Relaxed structures: R-3m KDyS2(10-14) on F-43m SiC(110)

3 cells of KDyS2(10-14) on 8 of SiC(110), with [20-2-1] along [001]; the film is strained by +2.1% and +0.8% in the plane and −0.3% along its normal. The learned potential PET-MAD placed the film on the substrate, for up to three pairs of terminations. DFT then relaxed up to 6 Å on each side of the interface, with the rest of the substrate held and the rest of the film rigid, and the same atoms of each slab alone.

The interface (96 C, 21 Dy, 21 K, 42 S and 96 Si atoms), relaxed in r2SCAN+rVV10:
276
Lattice="0 8.7007 0 -12.3046 0 0 0 0 50.4" pbc="T T F"
C -9.231 1.129 6.736
C -6.155 1.129 6.736
C -3.079 1.129 6.736
C -0.002 1.129 6.736
C -9.231 5.479 6.736
C -6.155 5.479 6.736
C -3.079 5.479 6.736
C -0.002 5.479 6.736
Si -10.77 1.952 6.973
Si -7.694 1.952 6.973
Si -4.618 1.952 6.973
Si -1.542 1.952 6.973
Si -10.77 6.303 6.973
Si -7.694 6.303 6.973
Si -4.618 6.303 6.973
Si -1.542 6.303 6.973
Si -9.23 0.003 8.205
Si -6.154 0.003 8.205
Si -3.077 0.003 8.205
Si -0.001 0.003 8.205
C -10.768 3.291 8.243
C -7.692 3.291 8.243
C -4.616 3.291 8.243
C -1.54 3.291 8.243
Si -9.23 4.353 8.205
Si -6.154 4.353 8.205
Si -3.077 4.353 8.205
Si -0.001 4.353 8.205
C -10.768 7.641 8.243
C -7.692 7.641 8.243
C -4.616 7.641 8.243
C -1.54 7.641 8.243
C -9.23 1.085 9.787
C -6.154 1.085 9.787
C -3.078 1.085 9.787
C -0.002 1.085 9.787
Si -10.768 2.173 9.813
Si -7.692 2.173 9.813
Si -4.616 2.173 9.813
Si -1.539 2.173 9.813
C -9.23 5.435 9.787
C -6.154 5.435 9.787
C -3.078 5.435 9.787
C -0.002 5.435 9.787
Si -10.768 6.523 9.813
Si -7.692 6.523 9.813
Si -4.616 6.523 9.813
Si -1.539 6.523 9.813
Si -9.229 0.003 11.328
Si -6.153 0.003 11.328
Si -3.077 0.003 11.328
Si -0.001 0.003 11.328
C -10.768 3.267 11.332
C -7.692 3.267 11.332
C -4.616 3.267 11.332
C -1.54 3.267 11.332
Si -9.229 4.353 11.328
Si -6.153 4.353 11.328
Si -3.077 4.353 11.328
Si -0.001 4.353 11.328
C -10.768 7.617 11.332
C -7.692 7.617 11.332
C -4.616 7.617 11.332
C -1.54 7.617 11.332
C -9.229 1.088 12.866
C -6.152 1.088 12.866
C -3.076 1.088 12.866
C 0 1.088 12.866
Si -10.767 2.175 12.866
Si -7.69 2.175 12.866
Si -4.614 2.175 12.866
Si -1.538 2.175 12.866
C -9.229 5.438 12.866
C -6.152 5.438 12.866
C -3.076 5.438 12.866
C 0 5.438 12.866
Si -10.767 6.526 12.866
Si -7.69 6.526 12.866
Si -4.614 6.526 12.866
Si -1.538 6.526 12.866
Si -9.229 0 14.405
Si -6.152 0 14.405
Si -3.076 0 14.405
Si 0 0 14.405
C -10.767 3.263 14.405
C -7.69 3.263 14.405
C -4.614 3.263 14.405
C -1.538 3.263 14.405
Si -9.229 4.35 14.405
Si -6.152 4.35 14.405
Si -3.076 4.35 14.405
Si 0 4.35 14.405
C -10.767 7.613 14.405
C -7.69 7.613 14.405
C -4.614 7.613 14.405
C -1.538 7.613 14.405
C -9.229 1.088 15.943
C -6.152 1.088 15.943
C -3.076 1.088 15.943
C 0 1.088 15.943
Si -10.767 2.175 15.943
Si -7.69 2.175 15.943
Si -4.614 2.175 15.943
Si -1.538 2.175 15.943
C -9.229 5.438 15.943
C -6.152 5.438 15.943
C -3.076 5.438 15.943
C 0 5.438 15.943
Si -10.767 6.526 15.943
Si -7.69 6.526 15.943
Si -4.614 6.526 15.943
Si -1.538 6.526 15.943
Si -9.229 0 17.481
Si -6.152 0 17.481
Si -3.076 0 17.481
Si 0 0 17.481
C -10.767 3.263 17.481
C -7.69 3.263 17.481
C -4.614 3.263 17.481
C -1.538 3.263 17.481
Si -9.229 4.35 17.481
Si -6.152 4.35 17.481
Si -3.076 4.35 17.481
Si 0 4.35 17.481
C -10.767 7.613 17.481
C -7.69 7.613 17.481
C -4.614 7.613 17.481
C -1.538 7.613 17.481
C -12.294 1.089 19.029
C -9.228 1.083 19.047
C -6.164 1.087 19.031
C -3.077 1.095 19.007
Si -10.756 2.18 19.038
Si -7.7 2.181 19.04
Si -4.629 2.167 19.007
Si -1.526 2.167 19.005
C -12.298 5.439 19.022
C -6.16 5.437 19.028
C -3.076 5.455 18.979
Si -10.758 6.537 19.041
Si -7.699 6.537 19.044
Si -4.629 6.529 19.004
Si -1.525 6.53 19.002
C -9.229 5.434 19.053
C -4.616 3.25 20.533
C -1.536 3.252 20.529
Si -12.294 4.337 20.546
Si -3.077 4.329 20.451
C -4.631 7.614 20.521
C -1.524 7.616 20.516
Si -3.078 8.674 20.503
Si -12.292 0.002 20.576
Si -9.229 0.012 20.622
Si -6.166 0.004 20.582
C -10.764 3.253 20.596
C -7.694 3.254 20.6
Si -6.164 4.338 20.559
Si -9.229 4.357 20.624
C -10.76 7.607 20.59
C -7.697 7.607 20.594
C -3.078 5.491 21.936
C -3.076 1.084 22.076
Si -4.602 2.158 22.088
Si -1.551 2.157 22.081
C -6.148 5.443 22.123
C -0.005 5.448 22.1
Si -4.629 6.522 22.062
Si -1.527 6.521 22.051
C -9.23 1.126 22.215
C -6.133 1.108 22.161
C -0.023 1.104 22.154
Si -10.784 2.176 22.18
Si -7.677 2.182 22.189
C -9.23 5.46 22.221
Si -10.772 6.56 22.2
Si -7.685 6.558 22.208
Si -3.075 4.212 23.155
Si -3.075 8.392 23.281
Si -6.075 4.228 23.52
Si -0.072 4.218 23.464
C -4.518 3.289 23.584
C -1.628 3.289 23.574
C -4.587 7.54 23.558
C -1.566 7.527 23.551
C -10.812 7.673 23.645
C -7.654 7.678 23.648
Si -6.074 8.577 23.617
Si -0.086 8.57 23.603
C -10.824 3.313 23.695
C -7.638 3.314 23.703
Si -9.23 4.259 23.689
Si -9.234 8.589 23.687
Dy -3.095 2.662 25.621
S -5.391 0.809 25.672
S -0.827 0.799 25.67
S -9.268 0.811 25.79
Dy -11.273 2.678 25.997
Dy -7.275 2.669 26.006
K -3.111 6.871 25.983
S -5.298 4.588 26.138
S -9.266 4.678 26.069
S -0.968 4.565 26.19
K -11.363 6.949 26.185
K -7.218 6.985 26.207
S -3.137 2.642 28.522
K -5.183 0.17 28.844
K -1.082 0.168 28.841
S -11.281 2.67 28.762
S -7.275 2.675 28.766
K -9.289 0.164 28.913
Dy -5.181 4.493 28.894
Dy -1.088 4.483 28.895
Dy -9.285 4.542 28.954
S -11.333 6.379 29.136
S -7.235 6.38 29.14
S -3.136 6.362 29.082
S -9.288 4.523 31.654
S -5.186 4.523 31.654
S -1.085 4.523 31.654
K -11.339 2.042 31.831
K -7.237 2.042 31.831
K -3.136 2.042 31.831
Dy -11.339 6.392 31.831
Dy -7.237 6.392 31.831
Dy -3.136 6.392 31.831
S -9.288 8.26 32.007
S -5.186 8.26 32.007
S -1.085 8.26 32.007
S -11.339 6.411 34.58
S -7.237 6.411 34.58
S -3.136 6.411 34.58
K -9.288 3.929 34.756
K -5.186 3.929 34.756
K -1.085 3.929 34.756
Dy -9.288 8.279 34.756
Dy -5.186 8.279 34.756
Dy -1.085 8.279 34.756
S -11.339 1.447 34.932
S -7.237 1.447 34.932
S -3.136 1.447 34.932
S -9.288 8.298 37.505
S -5.186 8.298 37.505
S -1.085 8.298 37.505
Dy -11.339 1.466 37.681
Dy -7.237 1.466 37.681
Dy -3.136 1.466 37.681
K -11.339 5.816 37.681
K -7.237 5.816 37.681
K -3.136 5.816 37.681
S -9.288 3.334 37.857
S -5.186 3.334 37.857
S -1.085 3.334 37.857
S -11.34 1.48 40.451
S -7.239 1.48 40.451
S -3.137 1.48 40.451
Dy -9.289 3.326 40.626
Dy -5.187 3.326 40.626
Dy -1.086 3.326 40.626
K -9.288 7.743 40.622
K -5.186 7.743 40.622
K -1.085 7.743 40.622
S -11.339 5.24 40.694
S -7.238 5.24 40.694
S -3.136 5.24 40.694
Dy -11.338 5.372 43.327
Dy -7.237 5.372 43.327
Dy -3.135 5.372 43.327
S -9.287 3.457 43.36
S -5.186 3.457 43.36
S -1.084 3.457 43.36
K -11.334 0.928 43.68
K -7.233 0.928 43.68
K -3.131 0.928 43.68
S -9.285 7.099 43.696
S -5.184 7.099 43.696
S -1.082 7.099 43.696

The strained slab of R-3m KDyS2(10-14) alone (21 Dy, 21 K and 42 S atoms), relaxed in r2SCAN+rVV10:
84
Lattice="0 8.7007 0 -12.3046 0 0 0 0 32" pbc="T T F"
S -9.331 0.789 7.077
S -5.229 0.789 7.075
S -1.128 0.789 7.076
K -11.382 6.946 7.068
K -7.278 6.946 7.062
K -3.177 6.945 7.068
S -9.331 4.418 7.404
S -5.229 4.418 7.404
S -1.128 4.418 7.404
Dy -11.382 2.515 7.454
Dy -7.281 2.514 7.454
Dy -3.179 2.515 7.454
K -9.33 0.137 10.149
K -5.229 0.133 10.146
K -1.126 0.133 10.147
S -11.382 2.649 10.067
S -7.28 2.649 10.067
S -3.179 2.649 10.067
Dy -9.331 4.557 10.14
Dy -5.23 4.557 10.14
Dy -1.128 4.557 10.14
S -11.382 6.392 10.308
S -7.28 6.392 10.307
S -3.179 6.392 10.307
S -9.331 4.54 12.901
S -5.229 4.54 12.901
S -1.128 4.54 12.901
K -11.382 2.058 13.077
K -7.28 2.058 13.077
K -3.179 2.058 13.077
Dy -11.382 6.409 13.077
Dy -7.28 6.409 13.077
Dy -3.179 6.409 13.077
S -9.331 8.277 13.253
S -5.229 8.277 13.253
S -1.128 8.277 13.253
S -11.382 6.428 15.826
S -7.28 6.428 15.826
S -3.179 6.428 15.826
K -9.331 3.946 16.002
K -5.229 3.946 16.002
K -1.128 3.946 16.002
Dy -9.331 8.296 16.002
Dy -5.229 8.296 16.002
Dy -1.128 8.296 16.002
S -11.382 1.464 16.178
S -7.28 1.464 16.178
S -3.179 1.464 16.178
S -9.331 8.315 18.751
S -5.229 8.315 18.751
S -1.128 8.315 18.751
Dy -11.382 1.483 18.927
Dy -7.28 1.483 18.927
Dy -3.179 1.483 18.927
K -11.382 5.833 18.927
K -7.28 5.833 18.927
K -3.179 5.833 18.927
S -9.331 3.351 19.104
S -5.229 3.351 19.104
S -1.128 3.351 19.104
S -11.383 1.497 21.698
S -7.282 1.497 21.698
S -3.18 1.497 21.698
Dy -9.332 3.342 21.872
Dy -5.23 3.342 21.872
Dy -1.129 3.342 21.872
S -11.382 5.256 21.941
S -7.28 5.256 21.941
S -3.179 5.256 21.941
K -9.331 7.76 21.868
K -5.229 7.76 21.868
K -1.128 7.76 21.868
S -9.33 3.474 24.606
S -5.229 3.474 24.606
S -1.127 3.474 24.606
Dy -11.381 5.389 24.574
Dy -7.28 5.389 24.574
Dy -3.178 5.389 24.574
K -11.377 0.945 24.927
K -7.276 0.945 24.927
K -3.174 0.945 24.927
S -9.328 7.116 24.943
S -5.227 7.116 24.943
S -1.125 7.116 24.943
